Relaxed surfaces of MnNiGe2O6 (R-3)

Miller indices refer to the conventional cell with roughly a = 5.0 Å, c = 27.9 Å. A slab's termination, or an adsorbate's site, needn't be the most stable one. Unless it was free, the lattice is the bulk crystal's, which may come from another functional.

A (0001) slab with OH added as an adsorbate (8 Ge, 1 H, 4 Mn, 4 Ni and 25 O atoms, net moment 1 μB), relaxed in r2SCAN+U with the first 11 atoms held:
42
Lattice="4.9757 0 0 -2.4878 4.3091 0 0 0 32.1669" pbc="T T F"
Mn -0.003 2.88 6.32
O 3.412 0.238 6.789
O 0.977 1.241 6.787
O 3.066 2.849 6.79
Ge -0.003 0.006 7.741
Ge 2.484 1.442 7.931
O 1.536 0.098 8.906
O 4.124 1.291 8.909
O 1.793 2.935 8.906
Ni -0.005 2.877 9.846
Ni 4.969 0.006 10.458
O 0.833 1.607 11.378
O -1.528 2.786 11.378
O 0.676 4.242 11.379
Ge 2.482 1.441 12.272
Ge -0.006 2.877 12.594
O 1.87 0.066 13.497
O 3.977 1.6 13.498
O 1.598 2.655 13.497
Mn 4.969 0.004 14.402
Mn 2.482 1.443 15.268
O 0.606 1.381 16.173
O -1.61 3.101 16.173
O 0.987 4.157 16.172
Ge -0.006 2.879 17.078
Ge 4.97 0.006 17.397
O -0.684 1.515 18.292
O 1.512 2.972 18.293
O -0.846 4.146 18.293
Ni 2.483 1.441 19.2
Ni -0.008 2.877 19.839
O 3.341 0.178 20.741
O 3.144 2.814 20.739
O 0.945 1.327 20.762
Ge 2.475 4.303 21.706
Ge 2.477 1.439 21.92
O 1.578 0.066 22.819
O 4.073 1.287 22.849
O 1.81 2.92 22.832
Mn -0.008 2.854 23.607
O 0.441 2.125 25.174
H 0.132 1.223 25.318

A (0001) slab with O added as an adsorbate (8 Ge, 4 Mn, 4 Ni and 25 O atoms), relaxed in r2SCAN+U with the first 11 atoms held:
41
Lattice="4.9757 0 0 -2.4878 4.3091 0 0 0 32.1669" pbc="T T F"
Mn -0.003 2.88 6.32
O 3.412 0.238 6.789
O 0.977 1.241 6.787
O 3.066 2.849 6.79
Ge -0.003 0.006 7.741
Ge 2.484 1.442 7.931
O 1.536 0.098 8.906
O 4.124 1.291 8.909
O 1.793 2.935 8.906
Ni -0.005 2.877 9.846
Ni 4.969 0.006 10.458
O 0.833 1.606 11.378
O -1.527 2.785 11.377
O 0.676 4.242 11.379
Ge 2.482 1.441 12.273
Ge -0.006 2.877 12.594
O 1.87 0.065 13.496
O 3.977 1.599 13.498
O 1.599 2.655 13.496
Mn 4.97 0.003 14.402
Mn 2.486 1.44 15.269
O 0.609 1.379 16.172
O -1.607 3.097 16.173
O 0.992 4.153 16.171
Ge -0.002 2.876 17.079
Ge -0.002 0.004 17.397
O -0.679 1.512 18.295
O 1.517 2.97 18.294
O -0.841 4.144 18.29
Ni 2.482 1.437 19.199
Ni 0.005 2.879 19.839
O 3.326 0.191 20.737
O 3.166 2.86 20.733
O 0.977 1.325 20.776
Ge 4.92 0.023 21.707
Ge 2.54 1.519 21.914
O 1.6 0.126 22.825
O 4.111 1.276 22.834
O 1.867 2.924 22.848
Mn 0.104 2.754 23.833
O 1.572 0.146 24.303

A (0001) slab with O added as an adsorbate (8 Ge, 4 Mn, 4 Ni and 25 O atoms, net moment 2 μB), relaxed in r2SCAN+U with the first 11 atoms held:
41
Lattice="4.9757 0 0 -2.4878 4.3091 0 0 0 32.1669" pbc="T T F"
Mn -0.003 2.88 6.32
O 3.412 0.238 6.789
O 0.977 1.241 6.787
O 3.066 2.849 6.79
Ge -0.003 0.006 7.741
Ge 2.484 1.442 7.931
O 1.536 0.098 8.906
O 4.124 1.291 8.909
O 1.793 2.935 8.906
Ni -0.005 2.877 9.846
Ni 4.969 0.006 10.458
O 0.832 1.606 11.378
O -1.529 2.784 11.378
O 0.675 4.241 11.379
Ge 2.48 1.44 12.272
Ge -0.009 2.876 12.594
O 1.867 0.065 13.497
O 3.974 1.598 13.498
O 1.595 2.653 13.498
Mn 4.965 0.002 14.403
Mn 2.475 1.439 15.268
O 0.598 1.377 16.175
O -1.619 3.097 16.173
O 0.978 4.153 16.173
Ge -0.014 2.875 17.079
Ge 4.96 0.002 17.398
O -0.694 1.511 18.293
O 1.502 2.968 18.294
O -0.855 4.14 18.293
Ni 2.471 1.436 19.199
Ni -0.02 2.871 19.842
O 0.937 1.311 20.75
O 3.127 2.811 20.735
O 3.326 0.174 20.75
Ge 2.462 4.296 21.704
Ge 2.459 1.438 21.917
O 1.558 0.07 22.823
O 4.095 1.333 22.82
O 1.774 2.903 22.822
Mn -0.049 2.861 23.617
O 0.392 2.86 25.145

A (0001) slab with O2H added as an adsorbate (8 Ge, 1 H, 4 Mn, 4 Ni and 26 O atoms, net moment 1 μB), relaxed in r2SCAN+U with the first 11 atoms held:
43
Lattice="4.9757 0 0 -2.4878 4.3091 0 0 0 32.1669" pbc="T T F"
Mn -0.003 2.88 6.32
O 3.412 0.238 6.789
O 0.977 1.241 6.787
O 3.066 2.849 6.79
Ge -0.003 0.006 7.741
Ge 2.484 1.442 7.931
O 1.536 0.098 8.906
O 4.124 1.291 8.909
O 1.793 2.935 8.906
Ni -0.005 2.877 9.846
Ni 4.969 0.006 10.458
O 0.833 1.608 11.379
O -1.528 2.786 11.378
O 0.675 4.242 11.38
Ge 2.481 1.442 12.274
Ge -0.008 2.879 12.594
O 1.869 0.068 13.497
O 3.975 1.601 13.499
O 1.597 2.656 13.499
Mn 4.968 0.005 14.403
Mn 2.481 1.444 15.27
O 0.604 1.381 16.176
O -1.611 3.102 16.175
O 0.985 4.158 16.174
Ge -0.007 2.879 17.081
Ge 4.968 0.007 17.399
O -0.688 1.516 18.294
O 1.513 2.973 18.294
O -0.849 4.147 18.298
Ni 2.48 1.442 19.209
Ni -0.006 2.881 19.836
O 3.349 0.155 20.751
O 0.961 1.357 20.756
O 3.153 2.814 20.768
Ge 0.011 0.01 21.71
Ge 2.495 1.426 21.932
O 1.535 0.15 22.832
O 4.083 1.225 22.846
O 1.898 2.899 22.937
Mn -0.022 2.838 23.587
H 2.528 3.316 24.376
O 2.824 3.497 25.34
O -0.877 3.114 25.416

A (0001) slab with O2H added as an adsorbate (8 Ge, 1 H, 4 Mn, 4 Ni and 26 O atoms, net moment 1 μB), relaxed in r2SCAN+U with the first 11 atoms held:
43
Lattice="4.9757 0 0 -2.4878 4.3091 0 0 0 32.1669" pbc="T T F"
Mn -0.003 2.88 6.32
O 3.412 0.238 6.789
O 0.977 1.241 6.787
O 3.066 2.849 6.79
Ge -0.003 0.006 7.741
Ge 2.484 1.442 7.931
O 1.536 0.098 8.906
O 4.124 1.291 8.909
O 1.793 2.935 8.906
Ni -0.005 2.877 9.846
Ni 4.969 0.006 10.458
O 0.833 1.607 11.378
O -1.528 2.786 11.378
O 0.676 4.242 11.379
Ge 2.482 1.441 12.272
Ge -0.007 2.877 12.594
O 1.87 0.066 13.497
O 3.976 1.6 13.498
O 1.598 2.655 13.498
Mn 4.969 0.004 14.402
Mn 2.482 1.442 15.268
O 0.606 1.381 16.174
O -1.611 3.1 16.174
O 0.987 4.157 16.172
Ge -0.006 2.879 17.079
Ge 4.969 0.006 17.397
O -0.685 1.514 18.293
O 1.511 2.973 18.294
O -0.845 4.146 18.292
Ni 2.48 1.441 19.198
Ni -0.008 2.878 19.842
O 3.144 2.823 20.734
O 3.337 0.172 20.762
O 0.951 1.323 20.753
Ge 2.476 4.305 21.717
Ge 2.477 1.453 21.911
O 1.546 0.118 22.845
O 4.104 1.337 22.824
O 1.823 2.902 22.851
Mn -0.076 2.896 23.631
O 0.39 3.712 25.23
H 1.559 2.217 25.465
O 0.593 2.325 25.534

A (0001) slab (8 Ge, 4 Mn, 4 Ni and 24 O atoms), relaxed in r2SCAN+U with the first 11 atoms held:
40
Lattice="4.9757 0 0 -2.4878 4.3091 0 0 0 32.1669" pbc="T T F"
Mn -0.003 2.88 6.32
O 3.412 0.238 6.789
O 0.977 1.241 6.787
O 3.066 2.849 6.79
Ge -0.003 0.006 7.741
Ge 2.484 1.442 7.931
O 1.536 0.098 8.906
O 4.124 1.291 8.909
O 1.793 2.935 8.906
Ni -0.005 2.877 9.846
Ni 4.969 0.006 10.458
O 0.833 1.607 11.378
O -1.528 2.786 11.378
O 0.676 4.242 11.379
Ge 2.482 1.441 12.272
Ge -0.007 2.877 12.594
O 1.87 0.066 13.497
O 3.976 1.6 13.498
O 1.598 2.655 13.498
Mn 4.969 0.004 14.402
Mn 2.482 1.442 15.269
O 0.605 1.38 16.173
O -1.611 3.101 16.172
O 0.987 4.155 16.172
Ge -0.006 2.878 17.076
Ge 4.969 0.005 17.397
O -0.689 1.513 18.291
O 1.515 2.97 18.292
O -0.846 4.148 18.292
Ni 2.481 1.44 19.211
Ni -0.007 2.877 19.825
O 3.329 0.152 20.763
O 0.941 1.347 20.762
O 3.172 2.819 20.764
Ge 4.968 0.002 21.739
Ge 2.479 1.438 21.93
O 1.5 0.204 22.883
O 4.041 1.206 22.882
O 1.899 2.904 22.881
Mn -0.009 2.873 23.351
